Relaxed crystal structures

Cu2ZnGeSe2S2 (Pmn21), relaxed in r2SCAN:
{"group": "Pmn2_1", "cell": {"a": 7.673, "b": 6.643, "c": 6.307}, "sites": [["Cu", "4b", 0.249, 0.1892, 0], ["Zn", "2a", 0, 0.3541, 0.4849], ["Ge", "2a", 0, 0.6614, 0.9891], ["Se", "4b", 0.2479, 0.8385, 0.1196], ["S", "2a", 0, 0.3423, 0.1124], ["S", "2a", 0, 0.6771, 0.6285]]}

Ag2ZnGeSe2S2 (Pmn21), relaxed in r2SCAN:
{"group": "Pmn2_1", "cell": {"a": 7.789, "b": 7.224, "c": 6.593}, "sites": [["Ag", "4b", 0.2438, 0.1873, 0], ["Zn", "2a", 0, 0.363, 0.5047], ["Ge", "2a", 0, 0.6585, 1.0027], ["Se", "4b", 0.2479, 0.8283, 0.1037], ["S", "2a", 0, 0.3797, 0.1471], ["S", "2a", 0, 0.6493, 0.6621]]}

Cu2ZnSnSe2S2 (Pmn21), relaxed in r2SCAN:
{"group": "Pmn2_1", "cell": {"a": 7.844, "b": 6.774, "c": 6.45}, "sites": [["Cu", "4b", 0.2504, 0.1875, 0], ["Zn", "2a", 0, 0.3451, 0.4822], ["Sn", "2a", 0, 0.6592, 0.986], ["Se", "4b", 0.2596, 0.8448, 0.1259], ["S", "2a", 0, 0.3208, 0.1187], ["S", "2a", 0, 0.6706, 0.604]]}

Cu2ZnGeTe2S2 (Pmn21), relaxed in r2SCAN:
{"group": "Pmn2_1", "cell": {"a": 8.058, "b": 6.879, "c": 6.529}, "sites": [["Cu", "4b", 0.2498, 0.2046, 0], ["Zn", "2a", 0, 0.3675, 0.4571], ["Ge", "2a", 0, 0.6494, 0.9648], ["Te", "4b", 0.2517, 0.8366, 0.1092], ["S", "2a", 0, 0.3425, 0.096], ["S", "2a", 0, 0.675, 0.6123]]}

Cu2ZnGeTe4 (Pmn21), relaxed in r2SCAN:
{"group": "Pmn2_1", "cell": {"a": 8.477, "b": 7.329, "c": 6.992}, "sites": [["Cu", "4b", 0.2489, 0.1705, 0], ["Zn", "2a", 0, 0.3424, 0.5047], ["Ge", "2a", 0, 0.6644, 1.0036], ["Te", "4b", 0.2487, 0.8424, 0.1336], ["Te", "2a", 0, 0.3262, 0.1248], ["Te", "2a", 0, 0.6822, 0.6261]]}

Cu2CdGeTe2S2 (Pmn21), relaxed in r2SCAN:
{"group": "Pmn2_1", "cell": {"a": 8.227, "b": 6.939, "c": 6.691}, "sites": [["Cu", "4b", 0.2497, 0.2052, 0], ["Cd", "2a", 0, 0.366, 0.4505], ["Ge", "2a", 0, 0.6595, 0.9621], ["Te", "4b", 0.2413, 0.8438, 0.1173], ["S", "2a", 0, 0.3475, 0.069], ["S", "2a", 0, 0.6967, 0.6215]]}
